Relaxed structures: I4/mmm TaNi2(112) on P63/mmc Ru(0001)

3 cells of TaNi2(112) on 10 of Ru(0001), with [11-1] along [1-100]; the film is strained by +4.2% and +1.5% in the plane and −1.8% along its normal. The learned potential PET-MAD placed the film on the substrate, for up to three pairs of terminations. DFT then relaxed up to 6 Å on each side of the interface, with the rest of the substrate held and the rest of the film rigid, and the same atoms of each slab alone.

The interface (36 Ni, 60 Ru and 18 Ta atoms), relaxed in r2SCAN+rVV10:
114
Lattice="0 4.6751 0 -13.4958 0 0 0 0 35.84" pbc="T T F"
Ru -10.796 1.557 6.629
Ru -8.097 1.557 6.629
Ru -5.397 1.557 6.629
Ru -2.698 1.557 6.629
Ru 0.001 1.557 6.629
Ru -12.145 3.895 6.629
Ru -9.446 3.895 6.629
Ru -6.747 3.895 6.629
Ru -4.048 3.895 6.629
Ru -1.349 3.895 6.629
Ru -12.146 0.779 8.681
Ru -9.447 0.779 8.681
Ru -6.748 0.779 8.681
Ru -4.049 0.779 8.681
Ru -1.349 0.779 8.681
Ru -10.796 3.117 8.681
Ru -8.097 3.117 8.681
Ru -5.398 3.117 8.681
Ru -2.699 3.117 8.681
Ru 0 3.117 8.681
Ru -10.797 1.557 10.833
Ru -8.098 1.557 10.833
Ru -5.399 1.557 10.833
Ru -2.7 1.557 10.833
Ru -0.001 1.557 10.833
Ru -12.147 3.895 10.833
Ru -9.448 3.895 10.833
Ru -6.749 3.895 10.833
Ru -4.049 3.895 10.833
Ru -1.35 3.895 10.833
Ru -12.146 0.77 12.962
Ru -9.451 0.779 12.964
Ru -6.744 0.779 12.963
Ru -4.048 0.77 12.961
Ru -1.35 0.779 12.973
Ru -10.802 3.103 12.976
Ru -8.098 3.111 12.987
Ru -5.393 3.103 12.976
Ru -2.695 3.102 12.992
Ru -0.004 3.102 12.992
Ru -13.472 1.504 15.082
Ru -10.826 1.513 15.077
Ru -8.097 1.526 15.073
Ru -5.368 1.514 15.076
Ru -2.723 1.504 15.082
Ru -12.153 3.919 15.087
Ru -9.472 3.912 15.094
Ru -6.721 3.912 15.094
Ru -4.041 3.919 15.086
Ru -1.349 3.902 15.114
Ru -8.095 3.106 17.103
Ru -9.483 0.839 17.203
Ru -6.708 0.839 17.203
Ru -1.348 0.851 17.206
Ru -13.408 3.008 17.168
Ru -10.906 3.024 17.179
Ru -5.287 3.025 17.178
Ru -2.784 3.009 17.167
Ru -12.167 0.716 17.895
Ru -4.02 0.719 17.898
Ni -8.093 1.66 19.137
Ta -1.349 3.91 19.053
Ta -9.665 3.841 19.176
Ta -6.521 3.838 19.178
Ni -12.265 2.934 19.395
Ni -3.925 2.942 19.396
Ni -5.864 1.559 20.149
Ni -1.323 1.667 20.096
Ni -10.314 1.567 20.159
Ta -12.558 0.521 20.526
Ta -3.607 0.533 20.524
Ta -8.088 0.419 21.124
Ni -10.53 4.011 21.514
Ni -5.63 4.011 21.508
Ni -1.325 4.13 21.54
Ni -12.675 2.776 21.85
Ni -8.075 2.768 21.845
Ni -3.478 2.786 21.848
Ta -5.737 1.698 22.646
Ta -1.331 1.704 22.648
Ta -10.42 1.696 22.652
Ni -12.596 0.468 23.134
Ni -3.562 0.473 23.133
Ni -8.07 0.653 23.425
Ni -10.289 4.092 23.96
Ni -5.865 4.089 23.957
Ni -1.333 4.087 23.989
Ta -12.578 2.892 24.469
Ta -8.079 2.892 24.469
Ta -3.581 2.892 24.469
Ni -10.329 1.75 25.221
Ni -5.83 1.75 25.221
Ni -1.332 1.75 25.221
Ni -12.58 0.482 25.729
Ni -8.082 0.482 25.729
Ni -3.583 0.482 25.729
Ta -10.33 4.056 26.439
Ta -5.831 4.056 26.439
Ta -1.332 4.056 26.439
Ni -12.579 2.783 26.863
Ni -8.08 2.783 26.863
Ni -3.581 2.783 26.863
Ni -10.33 1.775 27.875
Ni -5.831 1.775 27.875
Ni -1.333 1.775 27.875
Ta -12.58 0.546 28.196
Ta -8.082 0.546 28.196
Ta -3.583 0.546 28.196
Ni -10.332 4.036 28.818
Ni -5.833 4.036 28.818
Ni -1.335 4.036 28.818
Ni -12.588 2.866 29.199
Ni -8.089 2.866 29.199
Ni -3.59 2.866 29.199

The strained slab of I4/mmm TaNi2(112) alone (36 Ni and 18 Ta atoms), relaxed in r2SCAN+rVV10:
54
Lattice="0 4.6751 0 -13.4958 0 0 0 0 24" pbc="T T F"
Ta -10.322 3.965 6.924
Ta -5.824 3.964 6.923
Ta -1.326 3.965 6.923
Ni -12.572 2.947 7.395
Ni -8.073 2.946 7.395
Ni -3.574 2.946 7.394
Ni -10.324 1.657 7.942
Ni -5.824 1.656 7.942
Ni -1.326 1.657 7.942
Ta -12.573 0.504 8.541
Ta -8.074 0.504 8.54
Ta -3.576 0.503 8.541
Ni -10.325 3.997 9.274
Ni -5.826 3.997 9.273
Ni -1.328 3.997 9.273
Ni -12.574 2.81 9.841
Ni -8.076 2.81 9.841
Ni -3.578 2.809 9.84
Ta -10.323 1.653 10.527
Ta -5.825 1.653 10.527
Ta -1.327 1.653 10.526
Ni -12.572 0.473 11.041
Ni -8.074 0.472 11.04
Ni -3.575 0.472 11.041
Ni -10.322 4.024 11.795
Ni -5.824 4.024 11.795
Ni -1.324 4.024 11.794
Ta -12.573 2.825 12.332
Ta -8.074 2.825 12.332
Ta -3.575 2.825 12.332
Ni -10.324 1.683 13.085
Ni -5.825 1.683 13.085
Ni -1.327 1.683 13.085
Ni -12.575 0.415 13.592
Ni -8.077 0.415 13.592
Ni -3.578 0.415 13.592
Ta -10.324 3.989 14.303
Ta -5.826 3.989 14.303
Ta -1.327 3.989 14.303
Ni -12.573 2.716 14.727
Ni -8.075 2.716 14.727
Ni -3.576 2.716 14.727
Ni -10.325 1.708 15.739
Ni -5.826 1.708 15.739
Ni -1.327 1.708 15.739
Ta -12.575 0.479 16.059
Ta -8.076 0.479 16.059
Ta -3.578 0.479 16.059
Ni -10.327 3.969 16.681
Ni -5.828 3.969 16.681
Ni -1.329 3.969 16.681
Ni -12.582 2.799 17.062
Ni -8.084 2.799 17.062
Ni -3.585 2.799 17.062

The interface (36 Ni, 60 Ru and 18 Ta atoms), relaxed in r2SCAN+rVV10:
114
Lattice="0 4.6751 0 -13.4958 0 0 0 0 35.84" pbc="T T F"
Ru -10.796 1.557 6.709
Ru -8.097 1.557 6.709
Ru -5.397 1.557 6.709
Ru -2.698 1.557 6.709
Ru 0.001 1.557 6.709
Ru -12.145 3.895 6.709
Ru -9.446 3.895 6.709
Ru -6.747 3.895 6.709
Ru -4.048 3.895 6.709
Ru -1.349 3.895 6.709
Ru -12.146 0.779 8.761
Ru -9.447 0.779 8.761
Ru -6.748 0.779 8.761
Ru -4.049 0.779 8.761
Ru -1.349 0.779 8.761
Ru -10.796 3.117 8.761
Ru -8.097 3.117 8.761
Ru -5.398 3.117 8.761
Ru -2.699 3.117 8.761
Ru 0 3.117 8.761
Ru -10.797 1.557 10.912
Ru -8.098 1.557 10.912
Ru -5.399 1.557 10.912
Ru -2.7 1.557 10.912
Ru -0.001 1.557 10.912
Ru -12.147 3.895 10.912
Ru -9.448 3.895 10.912
Ru -6.749 3.895 10.912
Ru -4.049 3.895 10.912
Ru -1.35 3.895 10.912
Ru -9.444 0.773 13.047
Ru -6.747 0.777 13.034
Ru -8.096 3.1 13.044
Ru -5.382 3.107 13.049
Ru -12.158 0.779 13.071
Ru -4.019 0.777 13.061
Ru -1.342 0.77 13.084
Ru -10.79 3.106 13.068
Ru -2.668 3.099 13.077
Ru -0.007 3.104 13.098
Ru -5.381 1.534 15.141
Ru -6.75 3.88 15.117
Ru -4.011 3.893 15.148
Ru -10.784 1.534 15.158
Ru -8.107 1.536 15.184
Ru -12.123 3.881 15.173
Ru -9.421 3.885 15.167
Ru -2.658 1.549 15.272
Ru -0.015 1.551 15.257
Ru -1.329 3.905 15.253
Ru -6.762 0.74 17.192
Ru -10.724 3.064 17.232
Ru -8.046 3.082 17.236
Ru -5.4 3.143 17.15
Ru -12.104 0.79 17.254
Ru -9.453 0.773 17.326
Ru -4.05 0.769 17.282
Ru -13.378 3.122 17.327
Ru -2.721 3.123 17.305
Ru -1.31 0.772 17.567
Ni -5.618 1.766 19.098
Ni -4.316 3.83 19.211
Ni -6.718 3.93 19.242
Ni -11.58 3.999 19.221
Ni -9.237 3.768 19.282
Ni -1.276 3.164 19.375
Ta -8.043 1.52 19.709
Ta -12.508 1.716 19.689
Ta -3.235 1.517 19.763
Ni -1.07 0.628 20.461
Ni -10.315 0.721 20.663
Ni -5.363 0.429 20.927
Ni -3.146 3.968 21.216
Ni -12.621 4.06 21.274
Ni -7.941 4.072 21.28
Ta -5.704 2.78 21.633
Ta -10.222 2.965 21.64
Ta -1.145 2.738 21.822
Ni -8.001 1.702 22.339
Ni -3.525 1.625 22.409
Ni -12.337 1.679 22.38
Ni -1.198 0.402 22.988
Ni -10.157 0.479 23.074
Ni -5.859 0.486 23.163
Ta -3.507 3.958 23.646
Ta -7.97 3.938 23.694
Ta -12.427 3.976 23.688
Ni -10.212 2.798 24.277
Ni -5.713 2.798 24.277
Ni -1.215 2.798 24.277
Ni -12.464 1.621 24.973
Ni -7.965 1.621 24.973
Ni -3.467 1.621 24.973
Ta -10.222 0.446 25.546
Ta -5.723 0.446 25.546
Ta -1.224 0.446 25.546
Ni -12.481 3.951 26.166
Ni -7.982 3.951 26.166
Ni -3.483 3.951 26.166
Ni -10.234 2.77 26.791
Ni -5.735 2.77 26.791
Ni -1.237 2.77 26.791
Ta -12.472 1.581 27.495
Ta -7.973 1.581 27.495
Ta -3.474 1.581 27.495
Ni -10.22 0.446 28.142
Ni -5.722 0.446 28.142
Ni -1.223 0.446 28.142
Ni -12.468 3.814 28.641
Ni -7.969 3.814 28.641
Ni -3.47 3.814 28.641
Ta -10.218 2.802 29.148
Ta -5.719 2.802 29.148
Ta -1.22 2.802 29.148

The strained slab of I4/mmm TaNi2(112) alone (36 Ni and 18 Ta atoms), relaxed in r2SCAN+rVV10:
54
Lattice="0 4.6751 0 -13.4958 0 0 0 0 24" pbc="T T F"
Ni -5.459 1.512 6.844
Ni -12.194 3.891 6.995
Ni -6.614 3.601 7.297
Ni -4.296 3.597 7.294
Ni -9.967 2.733 7.453
Ni -0.937 2.735 7.453
Ta -3.162 1.409 7.949
Ta -7.749 1.407 7.951
Ta -12.204 1.546 7.987
Ni -10.05 0.336 8.411
Ni -0.863 0.338 8.413
Ni -5.449 0.399 8.825
Ni -7.91 3.854 9.24
Ni -3.005 3.855 9.24
Ni -12.206 3.86 9.325
Ta -5.458 2.718 9.617
Ta -9.966 2.581 9.8
Ta -0.951 2.582 9.8
Ni -7.615 1.478 10.416
Ni -3.305 1.478 10.416
Ni -12.208 1.477 10.493
Ni -9.905 0.235 11.012
Ni -1.012 0.236 11.014
Ni -5.461 0.27 11.165
Ta -12.206 3.786 11.735
Ta -7.683 3.766 11.707
Ta -3.234 3.767 11.706
Ni -9.953 2.603 12.307
Ni -5.455 2.603 12.307
Ni -0.956 2.603 12.307
Ni -12.205 1.427 13.003
Ni -7.707 1.427 13.003
Ni -3.208 1.427 13.003
Ta -9.963 0.252 13.575
Ta -5.464 0.252 13.575
Ta -0.966 0.252 13.575
Ni -12.222 3.756 14.195
Ni -7.723 3.756 14.195
Ni -3.225 3.756 14.195
Ni -9.975 2.576 14.82
Ni -5.477 2.576 14.82
Ni -0.978 2.576 14.82
Ta -12.213 1.387 15.525
Ta -7.715 1.387 15.525
Ta -3.216 1.387 15.525
Ni -9.962 0.252 16.171
Ni -5.463 0.252 16.171
Ni -0.964 0.252 16.171
Ni -12.209 3.619 16.671
Ni -7.71 3.619 16.671
Ni -3.212 3.619 16.671
Ta -9.959 2.607 17.177
Ta -5.46 2.607 17.177
Ta -0.962 2.607 17.177

The interface (36 Ni, 60 Ru and 18 Ta atoms), relaxed in r2SCAN+rVV10:
114
Lattice="0 4.6751 0 -13.4958 0 0 0 0 35.84" pbc="T T F"
Ru -10.796 1.557 6.617
Ru -8.097 1.557 6.617
Ru -5.397 1.557 6.617
Ru -2.698 1.557 6.617
Ru 0.001 1.557 6.617
Ru -12.145 3.895 6.617
Ru -9.446 3.895 6.617
Ru -6.747 3.895 6.617
Ru -4.048 3.895 6.617
Ru -1.349 3.895 6.617
Ru -12.146 0.779 8.669
Ru -9.447 0.779 8.669
Ru -6.748 0.779 8.669
Ru -4.049 0.779 8.669
Ru -1.349 0.779 8.669
Ru -10.796 3.117 8.669
Ru -8.097 3.117 8.669
Ru -5.398 3.117 8.669
Ru -2.699 3.117 8.669
Ru 0 3.117 8.669
Ru -10.797 1.557 10.82
Ru -8.098 1.557 10.82
Ru -5.399 1.557 10.82
Ru -2.7 1.557 10.82
Ru -0.001 1.557 10.82
Ru -12.147 3.895 10.82
Ru -9.448 3.895 10.82
Ru -6.749 3.895 10.82
Ru -4.049 3.895 10.82
Ru -1.35 3.895 10.82
Ru -12.147 0.795 12.955
Ru -9.449 0.785 12.958
Ru -6.741 0.782 12.966
Ru -4.057 0.782 12.966
Ru -1.349 0.785 12.958
Ru -10.795 3.104 12.971
Ru -8.095 3.102 12.977
Ru -5.399 3.11 12.981
Ru -2.704 3.102 12.977
Ru -0.004 3.104 12.971
Ru -12.147 3.92 15.012
Ru -13.493 1.514 15.125
Ru -10.802 1.514 15.125
Ru -8.104 1.515 15.102
Ru -5.399 1.549 15.141
Ru -2.695 1.515 15.103
Ru -9.451 3.898 15.056
Ru -6.748 3.902 15.08
Ru -4.05 3.902 15.08
Ru -1.348 3.898 15.056
Ru -8.178 3.039 17.113
Ru -2.62 3.039 17.114
Ru -10.78 3.119 17.082
Ru -0.019 3.118 17.082
Ru -5.4 3.151 17.159
Ru -9.405 0.728 17.318
Ru -1.393 0.728 17.317
Ru -12.147 0.812 17.289
Ru -6.771 0.805 17.261
Ru -4.028 0.805 17.261
Ni -12.149 3.773 19.046
Ni -7.18 3.764 19.052
Ni -3.623 3.764 19.053
Ta -5.402 2.015 19.431
Ta -9.949 2.406 19.364
Ta -0.857 2.408 19.364
Ni -7.779 1.248 19.956
Ni -3.027 1.248 19.958
Ni -12.151 1.313 20.105
Ni -9.95 4.67 20.554
Ni -0.857 4.67 20.554
Ni -5.403 4.549 20.698
Ta -7.665 3.463 21.341
Ta -3.143 3.463 21.343
Ta -12.152 3.512 21.406
Ni -9.893 2.303 21.885
Ni -0.916 2.303 21.884
Ni -5.405 2.274 21.953
Ni -7.639 1.115 22.535
Ni -3.171 1.115 22.535
Ni -12.152 1.175 22.613
Ta -5.405 4.616 23.186
Ta -9.895 4.654 23.151
Ta -0.914 4.655 23.152
Ni -12.152 3.521 23.898
Ni -7.665 3.487 23.862
Ni -3.143 3.487 23.863
Ni -9.903 2.293 24.419
Ni -5.404 2.293 24.419
Ni -0.906 2.293 24.419
Ta -12.153 1.138 25.082
Ta -7.654 1.138 25.082
Ta -3.156 1.138 25.082
Ni -9.906 4.625 25.653
Ni -5.407 4.625 25.653
Ni -0.909 4.625 25.653
Ni -12.158 3.497 26.387
Ni -7.659 3.497 26.387
Ni -3.161 3.497 26.387
Ta -9.907 2.272 26.933
Ta -5.409 2.272 26.933
Ta -0.91 2.272 26.933
Ni -12.157 1.18 27.737
Ni -7.658 1.18 27.737
Ni -3.16 1.18 27.737
Ni -9.908 4.558 28.163
Ni -5.409 4.558 28.163
Ni -0.91 4.558 28.163
Ta -12.158 3.48 28.773
Ta -7.659 3.48 28.773
Ta -3.161 3.48 28.773
Ni -9.911 2.167 29.242
Ni -5.412 2.167 29.242
Ni -0.914 2.167 29.242

The strained slab of I4/mmm TaNi2(112) alone (36 Ni and 18 Ta atoms), relaxed in r2SCAN+rVV10:
54
Lattice="0 4.6751 0 -13.4958 0 0 0 0 24" pbc="T T F"
Ni -12.156 3.531 6.906
Ni -7.657 3.531 6.905
Ni -3.159 3.531 6.906
Ta -9.905 2.222 7.346
Ta -5.407 2.222 7.346
Ta -0.908 2.222 7.346
Ni -12.154 1.168 7.971
Ni -7.656 1.168 7.971
Ni -3.157 1.168 7.971
Ni -9.905 4.539 8.405
Ni -5.406 4.539 8.405
Ni -0.908 4.539 8.405
Ta -12.154 3.425 9.204
Ta -7.655 3.425 9.204
Ta -3.156 3.425 9.204
Ni -9.904 2.202 9.72
Ni -5.406 2.202 9.72
Ni -0.907 2.202 9.72
Ni -12.153 1.091 10.484
Ni -7.654 1.091 10.485
Ni -3.156 1.091 10.485
Ta -9.904 4.58 11.033
Ta -5.405 4.58 11.033
Ta -0.907 4.58 11.033
Ni -12.152 3.438 11.732
Ni -7.654 3.438 11.732
Ni -3.155 3.438 11.732
Ni -9.903 2.228 12.286
Ni -5.405 2.228 12.286
Ni -0.906 2.228 12.286
Ta -12.154 1.073 12.949
Ta -7.655 1.073 12.949
Ta -3.156 1.073 12.949
Ni -9.907 4.561 13.519
Ni -5.408 4.561 13.519
Ni -0.909 4.561 13.519
Ni -12.158 3.432 14.253
Ni -7.66 3.432 14.253
Ni -3.161 3.432 14.253
Ta -9.908 2.207 14.8
Ta -5.409 2.207 14.8
Ta -0.911 2.207 14.8
Ni -12.158 1.115 15.603
Ni -7.659 1.115 15.603
Ni -3.16 1.115 15.603
Ni -9.908 4.493 16.03
Ni -5.409 4.493 16.03
Ni -0.911 4.493 16.03
Ta -12.159 3.415 16.639
Ta -7.66 3.415 16.639
Ta -3.161 3.415 16.639
Ni -9.912 2.102 17.108
Ni -5.413 2.102 17.108
Ni -0.914 2.102 17.108
